Relaxed structures from a DFT study of the step SiH3(g) + H* → SiH4(g) (at a surface Si atom) on H-covered 4H-SiC(0001)

They can include metastable forms, forms that only their symmetry keeps from distorting, and reference structures, such as a clean host or a free molecule. Many lattices were held, and may come from another functional. Learned potentials proposed many of the starting structures, and made any amorphous part.

A slab (48 C, 24 H and 48 Si atoms), relaxed in r2SCAN+rVV10 with the first 36 atoms held:
120
Lattice="10.6518 0 0 -5.3259 9.2247 0 0 0 21" pbc="T T F"
H 1.775 0 4.75
H 7.101 0 4.75
H -0.888 1.538 4.75
H 4.438 1.538 4.75
H 1.775 3.075 4.75
H 7.101 3.075 4.75
H -0.888 4.612 4.75
H 4.438 4.612 4.75
H -3.551 6.15 4.75
H 1.775 6.15 4.75
H -0.888 7.687 4.75
H 4.438 7.687 4.75
C 1.775 0 5.83
C 7.101 0 5.83
C -0.888 1.538 5.83
C 4.438 1.538 5.83
C 1.775 3.075 5.83
C 7.101 3.075 5.83
C -0.888 4.612 5.83
C 4.438 4.612 5.83
C -3.551 6.15 5.83
C 1.775 6.15 5.83
C -0.888 7.687 5.83
C 4.438 7.687 5.83
Si 3.551 0 6.457
Si 8.877 0 6.457
Si 0.888 1.538 6.457
Si 6.213 1.538 6.457
Si -1.775 3.075 6.457
Si 3.551 3.075 6.457
Si 0.888 4.612 6.457
Si 6.213 4.612 6.457
Si -1.775 6.15 6.457
Si 3.551 6.15 6.457
Si -4.438 7.687 6.457
Si 0.888 7.687 6.457
C 3.55 0 8.337
C 8.876 0 8.337
C 0.888 1.538 8.337
C 6.214 1.538 8.337
C -1.775 3.075 8.337
C 3.551 3.075 8.337
C 0.888 4.612 8.337
C 6.213 4.612 8.337
C -1.775 6.15 8.337
C 3.551 6.15 8.337
C -4.438 7.687 8.337
C 0.888 7.687 8.337
Si 0 0 8.971
Si 5.326 0 8.971
Si 2.663 1.538 8.971
Si 7.989 1.538 8.971
Si 0 3.075 8.971
Si 5.326 3.075 8.971
Si -2.663 4.612 8.971
Si 2.663 4.612 8.971
Si 0 6.15 8.971
Si 5.326 6.15 8.971
Si -2.663 7.687 8.971
Si 2.663 7.687 8.971
C 0 0 10.86
C 5.326 0 10.86
C 2.663 1.538 10.86
C 7.989 1.538 10.86
C 0 3.075 10.86
C 5.326 3.075 10.86
C -2.663 4.612 10.86
C 2.663 4.612 10.86
C 0 6.15 10.86
C 5.326 6.15 10.86
C -2.663 7.687 10.86
C 2.663 7.687 10.86
Si 3.55 0 11.488
Si 8.876 0 11.488
Si 0.887 1.538 11.488
Si 6.213 1.538 11.488
Si -1.775 3.075 11.488
Si 3.55 3.075 11.488
Si 0.888 4.612 11.488
Si 6.213 4.612 11.488
Si -1.775 6.15 11.488
Si 3.551 6.15 11.488
Si -4.438 7.687 11.488
Si 0.888 7.687 11.488
C 3.55 0 13.372
C 8.876 0 13.372
C 0.887 1.538 13.372
C 6.213 1.538 13.372
C -1.775 3.075 13.372
C 3.55 3.075 13.372
C 0.887 4.612 13.372
C 6.213 4.613 13.372
C -1.775 6.15 13.372
C 3.55 6.15 13.372
C -4.438 7.687 13.372
C 0.888 7.687 13.372
Si 1.775 0 13.991
Si 7.101 0 13.991
Si -0.888 1.538 13.991
Si 4.438 1.538 13.991
Si 1.775 3.075 13.991
Si 7.101 3.075 13.991
Si -0.888 4.613 13.991
Si 4.438 4.613 13.991
Si -3.551 6.15 13.991
Si 1.775 6.15 13.991
Si -0.888 7.687 13.991
Si 4.438 7.687 13.991
H 1.775 0 15.482
H 7.101 0 15.481
H -0.888 1.537 15.482
H 4.438 1.538 15.481
H 1.775 3.075 15.482
H 7.101 3.075 15.482
H -0.888 4.613 15.482
H 4.438 4.613 15.482
H -3.551 6.15 15.482
H 1.775 6.15 15.481
H -0.888 7.687 15.482
H 4.438 7.687 15.482

A slab (48 C, 24 H and 48 Si atoms), relaxed in rev-vdW-DF2 with the first 36 atoms held:
120
Lattice="10.6518 0 0 -5.3259 9.2247 0 0 0 21" pbc="T T F"
H 1.775 0 4.75
H 7.101 0 4.75
H -0.888 1.538 4.75
H 4.438 1.538 4.75
H 1.775 3.075 4.75
H 7.101 3.075 4.75
H -0.888 4.612 4.75
H 4.438 4.612 4.75
H -3.551 6.15 4.75
H 1.775 6.15 4.75
H -0.888 7.687 4.75
H 4.438 7.687 4.75
C 1.775 0 5.83
C 7.101 0 5.83
C -0.888 1.538 5.83
C 4.438 1.538 5.83
C 1.775 3.075 5.83
C 7.101 3.075 5.83
C -0.888 4.612 5.83
C 4.438 4.612 5.83
C -3.551 6.15 5.83
C 1.775 6.15 5.83
C -0.888 7.687 5.83
C 4.438 7.687 5.83
Si 3.551 0 6.457
Si 8.877 0 6.457
Si 0.888 1.538 6.457
Si 6.213 1.538 6.457
Si -1.775 3.075 6.457
Si 3.551 3.075 6.457
Si 0.888 4.612 6.457
Si 6.213 4.612 6.457
Si -1.775 6.15 6.457
Si 3.551 6.15 6.457
Si -4.438 7.687 6.457
Si 0.888 7.687 6.457
C 3.551 0 8.346
C 8.876 0 8.346
C 0.888 1.537 8.346
C 6.213 1.538 8.346
C -1.775 3.075 8.346
C 3.551 3.075 8.346
C 0.888 4.612 8.346
C 6.213 4.612 8.346
C -1.775 6.15 8.346
C 3.551 6.15 8.346
C -4.438 7.687 8.346
C 0.888 7.687 8.346
Si 0 0 8.987
Si 5.326 0 8.987
Si 2.663 1.538 8.987
Si 7.989 1.538 8.987
Si 0 3.075 8.987
Si 5.326 3.075 8.987
Si -2.663 4.612 8.987
Si 2.663 4.612 8.987
Si 0 6.15 8.987
Si 5.326 6.15 8.987
Si -2.663 7.687 8.987
Si 2.663 7.687 8.987
C 0 0 10.885
C 5.326 0 10.885
C 2.663 1.538 10.885
C 7.989 1.538 10.885
C 0 3.075 10.885
C 5.326 3.075 10.885
C -2.663 4.612 10.885
C 2.663 4.612 10.885
C 0 6.15 10.885
C 5.326 6.15 10.885
C -2.663 7.687 10.885
C 2.663 7.687 10.885
Si 3.551 0 11.519
Si 8.876 0 11.519
Si 0.888 1.538 11.519
Si 6.213 1.538 11.519
Si -1.775 3.075 11.519
Si 3.55 3.075 11.519
Si 0.888 4.612 11.519
Si 6.213 4.612 11.519
Si -1.775 6.15 11.519
Si 3.551 6.15 11.519
Si -4.438 7.687 11.519
Si 0.888 7.687 11.519
C 3.55 0 13.411
C 8.876 0 13.411
C 0.888 1.538 13.411
C 6.213 1.538 13.411
C -1.775 3.075 13.411
C 3.551 3.075 13.411
C 0.888 4.613 13.411
C 6.213 4.613 13.411
C -1.775 6.15 13.411
C 3.551 6.15 13.411
C -4.438 7.687 13.411
C 0.888 7.687 13.411
Si 1.775 0 14.037
Si 7.101 0 14.037
Si -0.888 1.537 14.037
Si 4.438 1.538 14.037
Si 1.775 3.075 14.037
Si 7.101 3.075 14.037
Si -0.888 4.613 14.037
Si 4.438 4.613 14.037
Si -3.551 6.15 14.037
Si 1.775 6.15 14.037
Si -0.888 7.688 14.037
Si 4.438 7.687 14.037
H 1.775 0 15.54
H 7.101 0 15.54
H -0.888 1.537 15.54
H 4.438 1.538 15.539
H 1.775 3.075 15.54
H 7.101 3.075 15.54
H -0.888 4.613 15.54
H 4.438 4.612 15.54
H -3.551 6.15 15.54
H 1.775 6.15 15.54
H -0.888 7.688 15.54
H 4.438 7.687 15.54

A slab (48 C, 24 H and 48 Si atoms), relaxed in PBEsol with the first 36 atoms held:
120
Lattice="10.6518 0 0 -5.3259 9.2247 0 0 0 21" pbc="T T F"
H 1.775 0 4.75
H 7.101 0 4.75
H -0.888 1.538 4.75
H 4.438 1.538 4.75
H 1.775 3.075 4.75
H 7.101 3.075 4.75
H -0.888 4.612 4.75
H 4.438 4.612 4.75
H -3.551 6.15 4.75
H 1.775 6.15 4.75
H -0.888 7.687 4.75
H 4.438 7.687 4.75
C 1.775 0 5.83
C 7.101 0 5.83
C -0.888 1.538 5.83
C 4.438 1.538 5.83
C 1.775 3.075 5.83
C 7.101 3.075 5.83
C -0.888 4.612 5.83
C 4.438 4.612 5.83
C -3.551 6.15 5.83
C 1.775 6.15 5.83
C -0.888 7.687 5.83
C 4.438 7.687 5.83
Si 3.551 0 6.457
Si 8.877 0 6.457
Si 0.888 1.538 6.457
Si 6.213 1.538 6.457
Si -1.775 3.075 6.457
Si 3.551 3.075 6.457
Si 0.888 4.612 6.457
Si 6.213 4.612 6.457
Si -1.775 6.15 6.457
Si 3.551 6.15 6.457
Si -4.438 7.687 6.457
Si 0.888 7.687 6.457
C 3.551 0 8.341
C 8.876 0 8.341
C 0.888 1.538 8.341
C 6.213 1.538 8.341
C -1.775 3.075 8.341
C 3.551 3.075 8.341
C 0.888 4.612 8.341
C 6.213 4.612 8.341
C -1.775 6.15 8.341
C 3.551 6.15 8.341
C -4.438 7.687 8.341
C 0.888 7.687 8.341
Si 0 0 8.976
Si 5.326 0 8.976
Si 2.663 1.537 8.976
Si 7.989 1.537 8.976
Si 0 3.075 8.976
Si 5.326 3.075 8.976
Si -2.663 4.612 8.976
Si 2.663 4.612 8.976
Si 0 6.15 8.976
Si 5.326 6.15 8.976
Si -2.663 7.687 8.976
Si 2.663 7.687 8.976
C 0 0 10.869
C 5.326 0 10.869
C 2.663 1.537 10.868
C 7.989 1.537 10.868
C 0 3.075 10.868
C 5.326 3.075 10.868
C -2.663 4.612 10.868
C 2.663 4.612 10.868
C 0 6.15 10.868
C 5.326 6.15 10.868
C -2.663 7.687 10.868
C 2.663 7.687 10.868
Si 3.551 0 11.498
Si 8.876 0 11.498
Si 0.888 1.537 11.498
Si 6.214 1.537 11.498
Si -1.775 3.075 11.498
Si 3.551 3.075 11.498
Si 0.888 4.612 11.498
Si 6.213 4.612 11.498
Si -1.775 6.15 11.498
Si 3.551 6.15 11.498
Si -4.438 7.687 11.498
Si 0.888 7.687 11.498
C 3.551 0 13.385
C 8.876 0 13.385
C 0.888 1.537 13.385
C 6.214 1.537 13.385
C -1.775 3.075 13.385
C 3.551 3.075 13.385
C 0.888 4.612 13.385
C 6.214 4.612 13.385
C -1.775 6.15 13.385
C 3.551 6.15 13.385
C -4.438 7.687 13.385
C 0.888 7.687 13.385
Si 1.775 0 14.005
Si 7.101 0 14.005
Si -0.888 1.537 14.005
Si 4.438 1.537 14.005
Si 1.775 3.075 14.005
Si 7.101 3.075 14.005
Si -0.888 4.612 14.005
Si 4.438 4.612 14.005
Si -3.551 6.15 14.005
Si 1.775 6.15 14.005
Si -0.888 7.687 14.005
Si 4.438 7.687 14.005
H 1.775 0 15.511
H 7.101 0 15.511
H -0.888 1.537 15.511
H 4.438 1.537 15.511
H 1.775 3.075 15.511
H 7.101 3.075 15.511
H -0.888 4.612 15.511
H 4.438 4.612 15.511
H -3.551 6.15 15.511
H 1.775 6.15 15.511
H -0.888 7.687 15.511
H 4.438 7.687 15.511
